Relaxed structures from a DFT study of Sn at the coincidence interface of Rh(111) with Al-terminated α-Al2O3(0001)

They can include metastable forms and reference structures, such as a clean host or a free molecule. Learned potentials proposed many of the starting structures, and made any amorphous part.

A slab (Al32O48Rh83Sn), relaxed in r2SCAN with the first 28 atoms held:
164
Lattice="8.0621 4.6547 0 -8.0621 4.6547 0 0 0 35.74" pbc="T T F"
O 1.308 0.843 13.251
O 2.65 3.039 13.251
O 0.077 3.103 13.251
O -2.723 3.17 13.251
O 5.34 3.17 13.251
O -3.954 5.43 13.251
O -1.381 5.367 13.251
O 4.108 5.43 13.251
O 6.681 5.367 13.251
O 1.308 5.497 13.251
O 2.65 7.694 13.251
O 0.077 7.757 13.251
Al -1.342 2.328 13.843
Al -5.373 4.655 13.843
Al 2.689 4.655 13.843
Al -1.342 6.983 13.843
Rh 0.012 1.548 16.164
Rh 2.687 1.564 16.164
Rh -4.019 3.876 16.164
Rh -1.344 3.891 16.164
Rh 1.336 3.872 16.164
Rh 4.043 3.876 16.164
Rh 6.718 3.891 16.164
Rh -2.695 6.199 16.164
Rh 0.012 6.203 16.164
Rh 2.687 6.219 16.164
Rh 5.367 6.199 16.164
Rh 1.336 8.527 16.164
Al 0.001 0.001 6.499
Al -4.03 2.328 6.499
Al 4.033 2.328 6.499
Al 0.001 4.655 6.499
O 2.576 1.531 6.707
O 0.04 1.66 6.707
O 1.42 3.793 6.707
O -1.455 3.859 6.707
O 6.607 3.859 6.707
O -3.991 3.988 6.707
O 4.07 3.988 6.707
O -2.611 6.12 6.707
O 5.451 6.12 6.707
O 2.576 6.186 6.707
O 0.04 6.315 6.707
O 1.42 8.447 6.707
Al -1.342 2.328 7.623
Al -5.373 4.655 7.623
Al 2.689 4.655 7.623
Al -1.342 6.983 7.623
Al 1.345 2.328 7.876
Al -2.686 4.655 7.876
Al 5.376 4.655 7.876
Al 1.345 6.983 7.876
O -1.342 0.876 8.885
O -2.6 3.054 8.885
O -0.085 3.055 8.885
O -5.373 3.203 8.885
O 2.689 3.203 8.885
O -6.631 5.381 8.885
O -4.116 5.382 8.885
O 1.431 5.381 8.885
O 3.946 5.382 8.884
O -1.342 5.531 8.885
O -2.6 7.708 8.885
O -0.085 7.709 8.885
Al 0.001 0.001 9.773
Al -4.03 2.328 9.773
Al 4.032 2.328 9.773
Al 0.001 4.655 9.773
Al -1.342 2.328 10.22
Al -5.373 4.655 10.22
Al 2.689 4.655 10.22
Al -1.342 6.983 10.22
O 0.011 1.448 11.09
O 2.774 1.613 11.09
O -4.02 3.776 11.09
O 4.042 3.776 11.09
O -1.257 3.94 11.09
O 1.25 3.923 11.09
O 6.805 3.94 11.09
O 0.011 6.103 11.09
O -2.781 6.251 11.09
O 2.774 6.268 11.09
O 5.281 6.251 11.09
O 1.25 8.578 11.09
Al 1.345 2.328 12.083
Al -2.686 4.655 12.083
Al 5.376 4.656 12.083
Al 1.345 6.983 12.083
Al 0.001 0.001 12.348
Al -4.03 2.328 12.347
Al 4.033 2.328 12.348
Al 0.001 4.655 12.347
Rh -1.343 0.79 18.324
Rh -5.373 3.116 18.327
Rh -2.677 3.095 18.324
Rh -0.013 3.098 18.326
Rh 2.688 3.117 18.326
Rh -6.709 5.423 18.327
Rh -4.043 5.426 18.326
Rh -1.343 5.444 18.326
Rh 1.354 5.423 18.326
Rh 4.019 5.426 18.323
Rh -2.677 7.752 18.327
Rh -0.012 7.753 18.326
Rh -4.03 2.327 20.5
Rh -1.345 2.327 20.517
Rh 1.343 2.328 20.496
Rh 4.03 2.329 20.497
Rh -8.06 4.654 20.501
Rh -5.375 4.655 20.514
Rh -2.688 4.658 20.5
Rh 0 4.655 20.497
Rh 2.686 4.655 20.518
Rh 5.375 4.657 20.499
Rh -1.344 6.983 20.514
Rh 1.344 6.982 20.496
Rh -2.687 1.553 22.717
Rh -0.002 1.551 22.708
Rh 2.687 1.553 22.706
Rh -6.715 3.878 22.713
Rh -4.028 3.88 22.708
Rh -1.346 3.88 22.708
Rh 1.34 3.878 22.713
Rh 4.03 3.882 22.708
Rh 6.719 3.883 22.708
Rh -2.687 6.211 22.713
Rh 0 6.207 22.706
Rh 2.689 6.206 22.708
Rh -1.343 0.778 24.923
Rh 1.34 0.783 24.912
Rh -5.383 3.11 24.897
Rh -2.687 3.105 24.923
Rh 0.008 3.109 24.896
Rh 2.695 3.105 24.913
Rh -4.036 5.425 24.912
Rh -1.34 5.426 24.912
Rh 1.348 5.438 24.912
Rh 4.031 5.432 24.924
Rh -2.687 7.75 24.897
Rh -0.008 7.759 24.912
Rh 0 0.001 27.096
Rh -4.024 2.324 27.104
Rh -1.353 2.324 27.109
Rh 1.338 2.333 27.082
Rh 4.036 2.33 27.083
Rh 0 4.65 27.083
Rh -5.378 4.652 27.089
Rh -2.688 4.657 27.096
Rh 2.686 4.656 27.102
Rh 5.374 4.665 27.104
Rh -1.349 6.984 27.089
Rh 1.347 6.987 27.083
Rh 2.686 1.553 29.248
Rh 1.333 3.875 29.244
Rh -2.69 6.216 29.244
Rh -0.001 6.207 29.248
Rh 1.349 8.529 29.244
Rh 0.036 1.542 29.256
Rh -4.044 3.918 29.255
Rh -1.336 3.918 29.256
Rh 4.002 3.852 29.256
Rh 2.647 6.197 29.256
Rh -1.318 8.505 29.256
Sn -2.689 1.552 29.602

A slab (Al32O48Rh83Sn), relaxed in r2SCAN with the first 28 atoms held:
164
Lattice="8.0621 4.6547 0 -8.0621 4.6547 0 0 0 35.74" pbc="T T F"
O 1.308 0.843 13.251
O 2.65 3.039 13.251
O 0.077 3.103 13.251
O -2.723 3.17 13.251
O 5.34 3.17 13.251
O -3.954 5.43 13.251
O -1.381 5.367 13.251
O 4.108 5.43 13.251
O 6.681 5.367 13.251
O 1.308 5.497 13.251
O 2.65 7.694 13.251
O 0.077 7.757 13.251
Al -1.342 2.328 13.843
Al -5.373 4.655 13.843
Al 2.689 4.655 13.843
Al -1.342 6.983 13.843
Rh 0.012 1.548 16.164
Rh 2.687 1.564 16.164
Rh -4.019 3.876 16.164
Rh -1.344 3.891 16.164
Rh 1.336 3.872 16.164
Rh 4.043 3.876 16.164
Rh 6.718 3.891 16.164
Rh -2.695 6.199 16.164
Rh 0.012 6.203 16.164
Rh 2.687 6.219 16.164
Rh 5.367 6.199 16.164
Rh 1.336 8.527 16.164
Al 0.001 0.001 6.5
Al -4.03 2.328 6.5
Al 4.032 2.328 6.5
Al 0.001 4.656 6.5
O 2.576 1.531 6.708
O 0.039 1.661 6.708
O 1.419 3.793 6.708
O -1.455 3.859 6.708
O 6.607 3.859 6.708
O -3.991 3.988 6.708
O 4.07 3.988 6.708
O -2.611 6.12 6.708
O 5.451 6.12 6.708
O 2.576 6.186 6.708
O 0.039 6.315 6.708
O 1.42 8.447 6.708
Al -1.342 2.328 7.623
Al -5.373 4.655 7.623
Al 2.689 4.655 7.623
Al -1.342 6.983 7.623
Al 1.345 2.328 7.877
Al -2.686 4.655 7.877
Al 5.376 4.655 7.877
Al 1.345 6.983 7.877
O -1.342 0.876 8.885
O -2.6 3.054 8.885
O -0.085 3.055 8.885
O -5.373 3.204 8.885
O 2.689 3.203 8.885
O -6.631 5.381 8.885
O -4.116 5.382 8.885
O 1.431 5.381 8.885
O 3.946 5.382 8.885
O -1.342 5.531 8.885
O -2.6 7.708 8.885
O -0.085 7.709 8.885
Al 0.001 0.001 9.773
Al -4.03 2.328 9.773
Al 4.032 2.328 9.773
Al 0.001 4.655 9.773
Al -1.342 2.328 10.22
Al -5.373 4.655 10.22
Al 2.689 4.655 10.22
Al -1.342 6.983 10.22
O 0.011 1.448 11.091
O 2.774 1.613 11.091
O -4.02 3.776 11.091
O 4.042 3.776 11.091
O -1.257 3.94 11.091
O 1.25 3.923 11.091
O 6.805 3.94 11.091
O 0.011 6.103 11.091
O -2.781 6.251 11.091
O 2.774 6.268 11.091
O 5.281 6.251 11.091
O 1.25 8.578 11.091
Al 1.345 2.328 12.083
Al -2.686 4.655 12.083
Al 5.376 4.656 12.083
Al 1.345 6.983 12.083
Al 0.001 0.001 12.348
Al -4.03 2.328 12.347
Al 4.032 2.328 12.348
Al 0.001 4.656 12.347
Rh -1.341 0.789 18.325
Rh -5.372 3.116 18.327
Rh -2.677 3.096 18.323
Rh -0.011 3.1 18.327
Rh 2.691 3.117 18.324
Rh -6.708 5.422 18.324
Rh -4.042 5.427 18.323
Rh -1.341 5.444 18.324
Rh 1.355 5.422 18.324
Rh 4.019 5.427 18.324
Rh -2.677 7.75 18.327
Rh -0.011 7.754 18.324
Rh 0.001 0.001 20.5
Rh -4.027 2.326 20.501
Rh -1.341 2.33 20.51
Rh 1.344 2.329 20.493
Rh 4.029 2.327 20.501
Rh -5.373 4.655 20.51
Rh -2.686 4.656 20.495
Rh 0.001 4.659 20.501
Rh 2.689 4.656 20.514
Rh 5.375 4.655 20.493
Rh -1.344 6.984 20.511
Rh 1.346 6.984 20.493
Rh -2.694 1.559 22.695
Rh 0.003 1.553 22.707
Rh 2.699 1.559 22.695
Rh -6.716 3.881 22.708
Rh -4.031 3.885 22.709
Rh -1.343 3.878 22.709
Rh 1.348 3.878 22.71
Rh 4.036 3.885 22.71
Rh 6.721 3.882 22.708
Rh -2.681 6.209 22.709
Rh 0.002 6.198 22.695
Rh 2.686 6.209 22.709
Rh -1.36 0.791 24.888
Rh 1.368 0.791 24.887
Rh -5.376 3.11 24.919
Rh -2.687 3.111 24.916
Rh 0.003 3.101 24.919
Rh 2.696 3.111 24.917
Rh 5.384 3.109 24.92
Rh -4.022 5.436 24.916
Rh -1.341 5.429 24.917
Rh 1.35 5.427 24.916
Rh 4.028 5.436 24.917
Rh 0.004 7.738 24.888
Sn 0.003 0.004 27.145
Rh -4.027 2.332 27.095
Rh 4.034 2.33 27.096
Rh -1.353 2.356 27.114
Rh 1.359 2.354 27.106
Rh -5.345 4.657 27.114
Rh -2.684 4.659 27.095
Rh 0.004 4.658 27.095
Rh 2.691 4.658 27.103
Rh 5.352 4.657 27.107
Rh -1.355 6.964 27.114
Rh 1.362 6.962 27.107
Rh -2.679 1.553 29.259
Rh 0.002 1.585 29.319
Rh 2.686 1.552 29.26
Rh -6.689 3.867 29.319
Rh -4.019 3.881 29.256
Rh -1.345 3.891 29.256
Rh 1.351 3.89 29.256
Rh 4.024 3.881 29.257
Rh 6.694 3.866 29.32
Rh -2.69 6.202 29.257
Rh 0.003 6.215 29.259
Rh 2.695 6.202 29.256
